Relaxed surfaces of Gd3Fe2Ni7 (R-3m)

Miller indices refer to the conventional cell with roughly a = 5.0 Å, c = 24.3 Å. A slab's termination, or an adsorbate's site, needn't be the most stable one. Unless it was free, the lattice is the bulk crystal's, which may come from another functional.

A (0001) slab (8 Fe, 12 Gd and 28 Ni atoms, net moment 59.4 μB), relaxed in RPBE:
48
Lattice="5.0892 0 0 0 8.8147 0 0 0 31.8931" pbc="T T F"
Ni 0 8.772 7.907
Gd 2.545 1.368 8.261
Gd 0 5.945 8.327
Ni 0 1.472 9.84
Ni 1.278 3.682 9.828
Ni 3.812 3.682 9.828
Ni 2.545 5.861 9.856
Ni 1.27 8.067 9.877
Ni 3.819 8.067 9.877
Gd 2.545 1.464 11.743
Fe 0 2.943 11.794
Fe 2.545 4.4 11.82
Gd 0 5.877 11.774
Fe 2.545 7.336 11.827
Fe 0 0.005 11.882
Ni 0 1.483 13.819
Ni 1.266 3.671 13.806
Ni 3.823 3.671 13.806
Ni 2.545 5.876 13.821
Ni 1.279 8.072 13.831
Ni 3.81 8.072 13.831
Gd 2.545 1.472 15.222
Gd 0 5.873 15.229
Ni 0 2.945 15.939
Ni 2.545 7.339 15.954
Gd 2.545 4.411 16.664
Gd 0 8.811 16.671
Ni 1.265 2.211 18.062
Ni 3.824 2.211 18.062
Ni 0 4.408 18.072
Ni 1.278 6.612 18.087
Ni 3.811 6.612 18.087
Ni 2.545 8.801 18.074
Fe 2.545 1.464 20.011
Gd 0 0.006 20.15
Fe 0 2.948 20.066
Gd 2.545 4.407 20.119
Fe 0 5.884 20.073
Fe 2.545 7.341 20.099
Ni 1.275 2.217 22.016
Ni 3.815 2.217 22.016
Ni 0 4.422 22.037
Ni 1.267 6.602 22.065
Ni 3.822 6.602 22.065
Ni 2.545 8.812 22.053
Gd 0 0.101 23.632
Gd 2.545 4.339 23.566
Ni 2.545 1.512 23.986

A (0001) slab with H2O added as an adsorbate (16 Fe, 24 Gd, 2 H, 56 Ni and 1 O atoms, net moment 118.7 μB), relaxed in RPBE with the first 50 atoms held:
99
Lattice="5.0892 8.8147 0 -5.0892 8.8147 0 0 0 31.8931" pbc="T T F"
Ni 0 8.772 6.657
Ni 0 17.587 6.657
Gd -2.545 10.183 7.011
Gd 2.545 10.183 7.011
Gd 0 5.945 7.077
Gd 0 14.76 7.077
Ni 0 1.472 8.59
Ni -1.278 3.682 8.578
Ni 1.278 3.682 8.578
Ni -2.545 5.861 8.606
Ni 2.545 5.861 8.606
Ni -3.819 8.067 8.627
Ni -1.27 8.067 8.627
Ni 1.27 8.067 8.627
Ni 3.819 8.067 8.627
Ni 0 10.286 8.59
Ni -1.278 12.496 8.578
Ni 1.278 12.496 8.578
Fe 0 2.943 10.544
Gd 0 5.877 10.524
Gd -2.545 10.278 10.493
Gd 2.545 10.278 10.493
Fe 0 11.758 10.544
Gd 0 14.692 10.524
Fe 0 0.005 10.632
Fe -2.545 7.336 10.577
Fe 2.545 7.336 10.577
Fe 0 8.82 10.632
Fe -2.545 13.215 10.57
Fe 2.545 13.215 10.57
Ni 0 1.483 12.569
Ni -1.266 3.671 12.556
Ni 1.266 3.671 12.556
Ni -2.545 5.876 12.571
Ni 2.545 5.876 12.571
Ni -3.81 8.072 12.581
Ni -1.279 8.072 12.581
Ni 1.279 8.072 12.581
Ni 3.81 8.072 12.581
Ni 0 10.298 12.569
Ni -1.266 12.486 12.556
Ni 1.266 12.486 12.556
Gd 0 5.873 13.979
Gd -2.545 10.287 13.972
Gd 2.545 10.287 13.972
Gd 0 14.688 13.979
Ni 0 2.945 14.689
Ni -2.545 7.339 14.704
Ni 2.545 7.339 14.704
Ni 0 11.76 14.689
Gd -2.545 4.41 15.416
Gd 2.545 4.41 15.416
Gd 0 8.812 15.421
Gd 0 17.626 15.42
Ni -1.268 2.211 16.814
Ni 1.265 2.211 16.812
Ni -0.001 4.406 16.823
Ni -3.811 6.611 16.836
Ni -1.279 6.612 16.835
Ni 1.278 6.611 16.836
Ni 3.812 6.61 16.836
Ni -2.544 8.799 16.824
Ni 2.544 8.8 16.824
Ni -1.264 11.026 16.812
Ni 1.267 11.026 16.815
Ni 0.001 13.221 16.824
Fe -0.001 2.943 18.817
Fe -0.004 5.882 18.82
Fe -2.545 7.338 18.849
Fe 2.547 7.341 18.841
Fe -2.543 10.28 18.757
Fe 2.544 10.27 18.768
Fe 0.001 11.76 18.82
Fe 0.003 14.697 18.824
Gd 0.001 0.004 18.895
Gd 2.545 4.407 18.877
Gd 0 8.818 18.898
Gd 2.544 13.217 18.871
Ni -1.278 2.216 20.773
Ni 1.275 2.214 20.757
Ni -0.004 4.419 20.783
Ni -1.268 6.598 20.813
Ni 1.263 6.601 20.803
Ni -2.541 8.814 20.796
Ni 2.543 8.798 20.806
Ni -1.273 11.029 20.76
Ni 1.277 11.03 20.776
Ni 0.002 13.234 20.788
Ni -1.265 15.416 20.809
Ni 1.27 15.413 20.816
Gd 2.548 13.13 22.317
Gd 0.026 0.124 22.373
Gd -0.018 8.927 22.382
Gd -2.558 13.195 22.364
Ni -2.539 10.337 22.731
Ni 2.55 10.251 22.746
H 2.505 6.908 23.719
O 2.446 6.088 24.278
H 3.104 6.217 24.985

A (0001) slab with NH3 added as an adsorbate (16 Fe, 24 Gd, 3 H, 1 N and 56 Ni atoms, net moment 118.7 μB), relaxed in RPBE with the first 50 atoms held:
100
Lattice="5.0892 8.8147 0 -5.0892 8.8147 0 0 0 31.8931" pbc="T T F"
Ni 0 8.772 6.657
Ni 0 17.587 6.657
Gd -2.545 10.183 7.011
Gd 2.545 10.183 7.011
Gd 0 5.945 7.077
Gd 0 14.76 7.077
Ni 0 1.472 8.59
Ni -1.278 3.682 8.578
Ni 1.278 3.682 8.578
Ni -2.545 5.861 8.606
Ni 2.545 5.861 8.606
Ni -3.819 8.067 8.627
Ni -1.27 8.067 8.627
Ni 1.27 8.067 8.627
Ni 3.819 8.067 8.627
Ni 0 10.286 8.59
Ni -1.278 12.496 8.578
Ni 1.278 12.496 8.578
Fe 0 2.943 10.544
Gd 0 5.877 10.524
Gd -2.545 10.278 10.493
Gd 2.545 10.278 10.493
Fe 0 11.758 10.544
Gd 0 14.692 10.524
Fe 0 0.005 10.632
Fe -2.545 7.336 10.577
Fe 2.545 7.336 10.577
Fe 0 8.82 10.632
Fe -2.545 13.215 10.57
Fe 2.545 13.215 10.57
Ni 0 1.483 12.569
Ni -1.266 3.671 12.556
Ni 1.266 3.671 12.556
Ni -2.545 5.876 12.571
Ni 2.545 5.876 12.571
Ni -3.81 8.072 12.581
Ni -1.279 8.072 12.581
Ni 1.279 8.072 12.581
Ni 3.81 8.072 12.581
Ni 0 10.298 12.569
Ni -1.266 12.486 12.556
Ni 1.266 12.486 12.556
Gd 0 5.873 13.979
Gd -2.545 10.287 13.972
Gd 2.545 10.287 13.972
Gd 0 14.688 13.979
Ni 0 2.945 14.689
Ni -2.545 7.339 14.704
Ni 2.545 7.339 14.704
Ni 0 11.76 14.689
Gd -2.545 4.409 15.414
Gd 2.545 4.41 15.41
Gd 0 8.811 15.42
Gd 0 17.626 15.42
Ni -1.265 2.21 16.813
Ni 1.265 2.211 16.811
Ni 0.001 4.406 16.823
Ni -3.811 6.61 16.835
Ni -1.278 6.61 16.835
Ni 1.278 6.61 16.836
Ni 3.811 6.61 16.836
Ni -2.545 8.799 16.825
Ni 2.545 8.799 16.824
Ni -1.265 11.025 16.811
Ni 1.265 11.024 16.813
Ni -0.001 13.22 16.823
Fe 0.002 2.944 18.818
Fe -0.001 5.881 18.82
Fe -2.545 7.335 18.847
Fe 2.545 7.339 18.846
Fe -2.545 10.28 18.76
Fe 2.545 10.274 18.764
Fe -0.002 11.758 18.818
Fe 0.001 14.696 18.82
Gd 0.001 0.003 18.896
Gd -0.001 8.817 18.897
Gd -2.545 13.22 18.862
Gd 2.545 13.216 18.867
Ni -1.275 2.213 20.768
Ni 1.274 2.208 20.766
Ni -0.005 4.418 20.783
Ni -1.267 6.597 20.812
Ni 1.264 6.603 20.807
Ni -2.545 8.81 20.792
Ni 2.545 8.807 20.803
Ni -1.274 11.023 20.766
Ni 1.275 11.028 20.768
Ni 0.005 13.233 20.783
Ni -1.264 15.418 20.808
Ni 1.267 15.412 20.812
Gd 2.545 13.141 22.312
Gd -2.545 13.189 22.337
Gd 0 0.099 22.38
Gd 0 8.913 22.38
Ni -2.545 10.285 22.731
Ni 2.545 10.31 22.743
N 2.548 4.966 24.898
H 2.546 5.98 25.052
H 1.731 4.586 25.386
H -1.718 13.407 25.381

A (0001) slab (16 Fe, 24 Gd and 56 Ni atoms, net moment 118.7 μB), relaxed in RPBE with the first 50 atoms held:
96
Lattice="5.0892 8.8147 0 -5.0892 8.8147 0 0 0 31.8931" pbc="T T F"
Ni 0 8.772 6.657
Ni 0 17.587 6.657
Gd -2.545 10.183 7.011
Gd 2.545 10.183 7.011
Gd 0 5.945 7.077
Gd 0 14.76 7.077
Ni 0 1.472 8.59
Ni -1.278 3.682 8.578
Ni 1.278 3.682 8.578
Ni -2.545 5.861 8.606
Ni 2.545 5.861 8.606
Ni -3.819 8.067 8.627
Ni -1.27 8.067 8.627
Ni 1.27 8.067 8.627
Ni 3.819 8.067 8.627
Ni 0 10.286 8.59
Ni -1.278 12.496 8.578
Ni 1.278 12.496 8.578
Fe 0 2.943 10.544
Gd 0 5.877 10.524
Gd -2.545 10.278 10.493
Gd 2.545 10.278 10.493
Fe 0 11.758 10.544
Gd 0 14.692 10.524
Fe 0 0.005 10.632
Fe -2.545 7.336 10.577
Fe 2.545 7.336 10.577
Fe 0 8.82 10.632
Fe -2.545 13.215 10.57
Fe 2.545 13.215 10.57
Ni 0 1.483 12.569
Ni -1.266 3.671 12.556
Ni 1.266 3.671 12.556
Ni -2.545 5.876 12.571
Ni 2.545 5.876 12.571
Ni -3.81 8.072 12.581
Ni -1.279 8.072 12.581
Ni 1.279 8.072 12.581
Ni 3.81 8.072 12.581
Ni 0 10.298 12.569
Ni -1.266 12.486 12.556
Ni 1.266 12.486 12.556
Gd 0 5.873 13.979
Gd -2.545 10.287 13.972
Gd 2.545 10.287 13.972
Gd 0 14.688 13.979
Ni 0 2.945 14.689
Ni -2.545 7.339 14.704
Ni 2.545 7.339 14.704
Ni 0 11.76 14.689
Gd -2.545 4.41 15.416
Gd 2.545 4.41 15.415
Gd 0 8.811 15.423
Gd 0 17.626 15.423
Ni -1.265 2.211 16.813
Ni 1.265 2.211 16.813
Ni 0 4.407 16.825
Ni -3.811 6.611 16.837
Ni -1.278 6.611 16.837
Ni 1.278 6.612 16.838
Ni 3.811 6.612 16.838
Ni -2.545 8.8 16.826
Ni 2.545 8.8 16.825
Ni -1.265 11.026 16.813
Ni 1.265 11.026 16.813
Ni 0 13.221 16.825
Fe 0.001 2.945 18.819
Fe -0.001 5.883 18.824
Fe -2.545 10.278 18.762
Fe 2.545 10.276 18.76
Fe -0.001 11.759 18.819
Fe 0.001 14.697 18.824
Gd 0.002 0.005 18.903
Gd 2.545 4.41 18.869
Fe -2.545 7.338 18.85
Fe 2.545 7.34 18.851
Gd -0.002 8.819 18.903
Gd 2.545 13.217 18.871
Ni -1.275 2.214 20.767
Ni 1.275 2.213 20.77
Ni -0.001 4.421 20.789
Ni -1.268 6.6 20.814
Ni 1.267 6.601 20.818
Ni -2.545 8.81 20.804
Ni 2.545 8.81 20.802
Ni -1.275 11.028 20.77
Ni 1.275 11.029 20.768
Ni 0.001 13.235 20.789
Ni -1.267 15.415 20.818
Ni 1.268 15.414 20.814
Gd 2.545 13.144 22.317
Gd -2.545 13.163 22.31
Gd 0.001 0.096 22.387
Gd -0.001 8.911 22.387
Ni -2.544 10.315 22.74
Ni 2.545 10.31 22.739
